Relaxed surfaces of VMgMo3N6 (P-31m)

Miller indices refer to the conventional cell with roughly a = 5.0 Å, c = 10.3 Å. A slab's termination, or an adsorbate's site, needn't be the most stable one. Unless it was free, the lattice is the bulk crystal's, which may come from another functional.

A (0001) slab (4 Mg, 12 Mo, 24 N and 4 V atoms), relaxed in r2SCAN with the first 22 atoms held:
44
Lattice="4.9847 0 0 0 8.6327 0 0 0 23.5446" pbc="T T F"
Mo 3.43 0 9.954
Mo 0.891 1.409 9.954
Mo 3.384 2.907 9.954
Mo 0.937 4.316 9.954
Mo 3.384 5.725 9.954
Mo 0.891 7.224 9.954
N 1.808 0 11.248
N 4.217 1.486 11.248
N 1.725 2.831 11.248
N 4.301 4.316 11.248
N 1.725 5.802 11.248
N 4.217 7.147 11.248
V 2.642 1.436 12.479
V 0.149 2.88 12.479
V 0.149 5.753 12.479
V 2.642 7.197 12.479
N 3.475 0 13.71
N 1.066 1.486 13.709
N 3.559 2.831 13.709
N 0.983 4.316 13.71
N 3.559 5.802 13.709
N 1.066 7.147 13.709
Mg 2.567 1.446 7.433
Mg 0.074 2.87 7.433
Mg 0.074 5.762 7.433
Mg 2.567 7.187 7.433
N 1.765 0 8.671
N 4.213 1.463 8.679
N 1.721 2.853 8.679
N 4.258 4.316 8.671
N 1.721 5.78 8.679
N 4.213 7.169 8.679
Mo 1.849 0 15.067
Mo 4.39 1.408 15.054
Mo 1.898 2.909 15.054
Mo 4.341 4.316 15.067
Mo 1.898 5.724 15.054
Mo 4.39 7.225 15.054
N 3.554 0 16.163
N 1.094 1.461 16.16
N 3.587 2.855 16.16
N 1.062 4.316 16.163
N 3.587 5.777 16.16
N 1.094 7.172 16.16

A (10-13) slab (8 Mg, 24 Mo, 48 N and 8 V atoms, net moment 1 μB), relaxed in r2SCAN:
88
Lattice="4.9847 0 0 2.3428 16.5944 0 0 0 25.0154" pbc="T T F"
N 4.416 0.998 7.3
N 6.823 13.991 7.404
N 3.21 10.431 7.629
N 3.413 6.527 7.66
Mo 5.995 15.78 7.718
V 2.32 12.303 7.844
Mo 3.914 8.218 7.904
Mg 2.726 4.528 8.038
N 1.867 2.545 8.161
Mo 1.033 0.714 8.377
N 4.208 15.353 8.357
N 5.701 7.909 8.458
N 5.828 11.551 8.544
Mo 1.644 9.644 8.67
Mg 5.111 5.832 8.943
N 4.325 3.757 9.022
Mo 3.525 1.791 9.133
V 2.699 14.645 9.221
N 3.263 12.694 9.414
N 6.748 16.421 9.436
Mo 4.17 10.797 9.507
N 3.282 8.845 9.666
N 1.766 4.848 9.887
Mo 0.97 2.933 10.019
N 1.925 1.023 10.213
V 5.026 15.691 10.271
N 5.882 13.867 10.419
N 5.841 9.971 10.508
Mo 6.63 11.902 10.488
Mg 5.03 8.034 10.751
Mo 3.452 4.116 10.931
N 4.32 6.012 10.857
N 4.256 2.197 11.064
N 3.401 14.897 11.203
Mo 4.209 12.999 11.338
N 3.326 11.11 11.4
Mg 2.535 9.119 11.63
Mo 0.981 5.21 11.834
N 1.74 7.143 11.798
N 1.772 3.254 11.91
V 2.643 1.396 12.102
N 5.777 16.057 12.197
Mo 6.7 14.155 12.289
N 5.879 12.253 12.361
Mo 3.418 6.3 12.726
N 4.24 8.202 12.655
N 4.342 4.399 12.818
V 5.133 2.465 12.914
N 1.02 0.607 13.106
N 3.394 13.313 13.217
Mo 4.153 15.245 13.181
Mg 2.599 11.336 13.385
N 1.808 9.346 13.616
Mo 5.91 7.456 13.677
N 1.733 5.558 13.812
N 3.52 1.664 13.951
Mo 6.667 16.34 14.084
N 5.799 14.444 14.159
Mg 5.088 12.421 14.265
Mo 3.489 8.554 14.527
N 4.278 10.484 14.508
N 4.237 6.589 14.597
V 5.093 4.764 14.745
N 0.867 2.838 14.802
Mo 1.822 0.928 14.996
N 3.368 15.608 15.129
N 1.852 11.611 15.349
Mo 5.949 9.659 15.509
N 3.37 4.035 15.579
N 1.871 7.761 15.602
V 2.436 5.811 15.794
Mo 4.251 2.07 15.882
N 3.451 0.104 15.994
Mg 5.008 14.624 16.072
Mo 3.49 10.812 16.346
N 4.291 8.904 16.472
Mo 1.758 3.147 16.638
N 4.418 12.547 16.557
N 0.926 5.102 16.659
N 0.924 1.316 16.854
Mg 2.408 15.928 16.978
Mo 6.205 12.238 17.112
V 2.814 8.153 17.171
Mo 4.124 4.676 17.297
N 1.924 10.024 17.386
N 6.706 13.929 17.355
N 3.295 6.465 17.612
N 3.36 2.863 17.716

A (11-23) slab (12 Mg, 36 Mo, 72 N and 12 V atoms), relaxed in r2SCAN:
132
Lattice="8.6327 0 0 -4.3164 12.8786 0 0 0 26.63" pbc="T T F"
N 5.763 6.592 7.791
N 2.872 6.668 7.794
N 0.006 6.616 7.874
N -1.591 12.665 8.062
N 1.4 12.69 8.096
N 4.173 12.792 8.116
N 4.403 9.937 8.243
N -1.439 9.786 8.318
N 1.58 9.802 8.292
Mo 4.247 1.188 8.397
Mo 7.154 1.335 8.441
V -2.65 11.109 8.424
V 2.699 11.43 8.403
Mo 1.358 1.267 8.473
Mo 5.701 8.186 8.496
Mo 2.996 8.273 8.489
Mo 0.046 8.198 8.614
N 4.273 3.247 8.69
N 1.418 3.292 8.724
N 7.143 3.342 8.73
Mg 4.306 5.39 8.792
Mg -1.426 5.537 9.013
Mg 1.429 5.52 8.989
N -1.439 7.841 9.908
N 1.491 7.865 9.905
N 4.34 7.863 9.962
V 2.826 0.026 10.165
V 5.773 0.025 10.176
Mo -0.029 2.966 10.156
Mo 2.864 2.963 10.171
Mo 5.707 2.977 10.166
N -2.792 11.354 10.312
N 2.844 11.399 10.304
N 1.398 1.407 10.414
N 4.295 1.398 10.365
N 7.161 1.444 10.402
Mo -1.377 9.856 10.493
Mo 1.433 9.889 10.457
Mo 4.341 9.889 10.515
N 0.01 11.446 10.456
N -0.014 4.981 10.62
N 2.862 5.042 10.597
N 5.736 5.045 10.611
Mg 2.854 7.191 11.322
Mg 5.787 7.188 11.33
N 2.869 9.347 11.849
N -2.836 9.329 11.868
N 0.025 9.389 11.917
Mo 4.3 4.509 12.077
Mo -1.429 4.554 12.105
Mo 1.401 4.553 12.1
N -0.014 2.991 12.22
N 2.812 3.024 12.252
N 5.789 3.021 12.253
V 1.469 1.435 12.387
V 7.168 1.454 12.405
N -1.503 12.813 12.393
N 1.517 12.814 12.392
Mo -2.897 11.306 12.495
Mo 0.011 11.347 12.529
Mo 2.921 11.314 12.483
N -4.307 12.876 12.483
N 1.463 6.537 12.744
N 4.307 6.491 12.692
N -1.483 6.532 12.754
Mg -1.433 8.65 13.323
Mg 1.433 8.656 13.307
N -1.463 10.77 13.886
N 1.483 10.775 13.876
N 4.326 10.816 13.938
N 4.307 4.431 14.147
Mo -0.011 5.96 14.101
Mo 2.897 6 14.135
Mo 5.711 5.992 14.147
V 2.847 2.993 14.243
V 5.781 2.974 14.225
N 1.503 4.493 14.237
N 7.116 4.493 14.238
N 1.504 1.404 14.378
N 4.33 1.437 14.41
N 7.16 1.407 14.377
Mo -1.401 12.753 14.53
Mo 1.429 12.753 14.525
Mo 4.333 12.797 14.553
N -0.025 7.918 14.713
N 2.836 7.978 14.762
N 5.764 7.959 14.781
Mg -2.854 10.116 15.308
Mg 2.846 10.118 15.3
N -2.862 12.265 16.033
N 0.014 12.326 16.01
N 2.897 12.261 16.019
Mo 4.291 7.417 16.115
Mo 1.377 7.45 16.137
N 2.918 3.02 16.216
N 5.789 2.984 16.228
N -0.01 5.861 16.174
Mo -1.433 7.417 16.173
N 0.021 3.029 16.265
N 5.789 5.907 16.326
N 2.792 5.952 16.318
Mo 1.453 1.465 16.459
Mo 4.346 1.462 16.474
Mo 7.242 1.451 16.464
V -1.457 4.403 16.454
V 1.49 4.402 16.465
N -1.491 9.441 16.725
N 4.293 9.444 16.668
N 1.439 9.466 16.722
Mg -1.429 11.786 17.641
Mg 1.426 11.769 17.617
Mg 4.327 11.916 17.838
N 2.898 1.135 17.906
N 5.806 1.086 17.9
N 0.043 1.18 17.94
Mo -0.046 9.108 18.016
Mo -2.996 9.033 18.141
Mo 2.931 9.12 18.134
Mo 5.795 3.092 18.189
Mo 0.07 3.239 18.233
Mo 2.959 3.161 18.157
V 5.934 5.877 18.227
V 2.65 6.197 18.206
N -1.58 7.504 18.338
N 1.439 7.52 18.312
N 4.23 7.369 18.387
N 4.46 4.514 18.514
N -1.4 4.616 18.534
N 1.591 4.642 18.568
N -2.872 10.638 18.836
N -0.006 10.69 18.756
N 2.87 10.714 18.839

A (2-1-13) slab (12 Mg, 36 Mo, 72 N and 12 V atoms), relaxed in r2SCAN:
132
Lattice="8.6327 0 0 -4.3164 12.7039 0 0 0 26.7958" pbc="T T F"
N 5.773 3.604 7.672
V -1.352 12.516 7.724
N 1.582 10.628 7.903
N -1.473 10.748 7.929
N -0.002 3.992 8.011
N 4.288 10.715 8.126
Mo 4.178 2.715 8.194
N 2.775 3.971 8.174
Mo 1.392 2.54 8.286
Mo 7.289 2.628 8.276
Mg -1.488 5.716 8.285
Mg 1.499 5.66 8.302
N -0.024 7.295 8.373
N 2.816 7.386 8.361
N 5.788 7.426 8.382
N 4.303 0.656 8.628
Mo 4.265 8.723 8.634
Mo 1.366 8.803 8.61
Mo -1.447 8.901 8.639
N 1.51 0.491 8.673
N 7.212 0.582 8.656
V 2.618 11.349 9.02
V -3.066 11.159 9.196
N -0.007 9.242 10.036
N -2.889 9.366 10.028
N 2.809 9.357 9.96
Mo 5.748 1.039 10.107
Mo 0.024 1.053 10.139
Mo 2.91 1.074 10.183
N 1.46 2.569 10.248
N 4.329 2.65 10.157
N 7.153 2.605 10.218
Mg 2.85 4.201 10.426
N -1.528 5.797 10.431
N 1.458 5.806 10.447
Mg 5.737 4.176 10.52
N 4.302 5.776 10.511
Mo -0.033 7.234 10.532
Mo 2.879 7.303 10.53
Mo 5.694 7.304 10.537
N 1.511 11.762 10.714
N 4.374 11.809 10.699
N -1.459 11.772 10.805
V 1.487 9.806 11.379
V -1.435 9.867 11.37
N -1.5 7.863 11.931
N 1.443 7.88 11.93
N 4.296 7.831 12.027
N 5.814 1.124 12.206
N 0.011 1.153 12.198
Mo -2.879 12.345 12.2
Mo 2.927 12.328 12.155
Mo 0.025 12.364 12.151
N 2.863 1.14 12.254
Mg 1.422 2.743 12.417
Mg 7.213 2.732 12.433
N 2.822 4.377 12.515
N -0.022 4.341 12.57
N 5.777 4.375 12.563
Mo 4.294 5.848 12.607
Mo -1.429 5.868 12.568
Mo 1.385 5.868 12.558
N 0.011 10.37 12.742
N -2.808 10.323 12.832
N 2.856 10.317 12.81
V -2.836 8.389 13.412
V 2.835 8.396 13.386
N 2.807 6.462 13.967
N 5.776 6.468 13.989
N -0.011 6.415 14.056
Mo -1.386 10.917 14.241
Mo 1.428 10.917 14.231
Mo 4.338 10.937 14.191
N 0.021 12.444 14.229
N 2.855 12.411 14.236
N -2.823 12.408 14.283
Mg 2.893 1.338 14.381
Mg 5.735 1.349 14.366
N 1.452 2.941 14.544
N 4.305 2.929 14.601
N 7.135 2.957 14.592
Mo -0.025 4.421 14.648
Mo 2.878 4.44 14.599
Mo 5.704 4.457 14.644
N 4.336 8.954 14.771
N -1.444 8.905 14.869
N 1.5 8.922 14.868
V 1.435 6.918 15.429
V -1.488 6.979 15.42
N 1.458 5.013 15.994
N -1.512 5.023 16.085
N 4.258 4.976 16.099
Mo -2.879 9.482 16.269
Mo 2.939 9.481 16.261
Mo 0.033 9.551 16.266
N 4.331 11.009 16.288
Mg 2.895 12.609 16.28
N -1.458 10.979 16.352
N 1.527 10.988 16.368
Mg -2.851 12.584 16.372
N -0.014 1.432 16.641
N 2.855 1.512 16.551
N 5.794 1.477 16.58
Mo 1.405 3.008 16.616
Mo 4.292 3.028 16.659
Mo 7.2 3.042 16.691
N 2.889 7.419 16.771
N 5.823 7.428 16.839
N 0.006 7.543 16.762
V 3.065 5.626 17.603
V 6.014 5.436 17.78
N 5.736 3.499 18.143
N 2.805 3.591 18.126
N 0.012 3.425 18.17
Mo 1.446 7.884 18.159
Mo -1.366 7.983 18.189
Mo 4.367 8.062 18.165
N -2.817 9.399 18.438
N 2.844 9.359 18.417
N 0.024 9.49 18.426
Mo 2.923 1.542 18.513
Mo 5.658 1.453 18.522
Mg -1.499 11.125 18.496
Mg 1.49 11.07 18.514
N 1.54 0.11 18.623
Mo 0.137 1.366 18.604
N 4.344 6.07 18.673
N 4.316 0.09 18.788
N 1.472 6.037 18.87
N -1.583 6.157 18.896
N 7.175 0.472 19.12
V 1.351 4.27 19.074
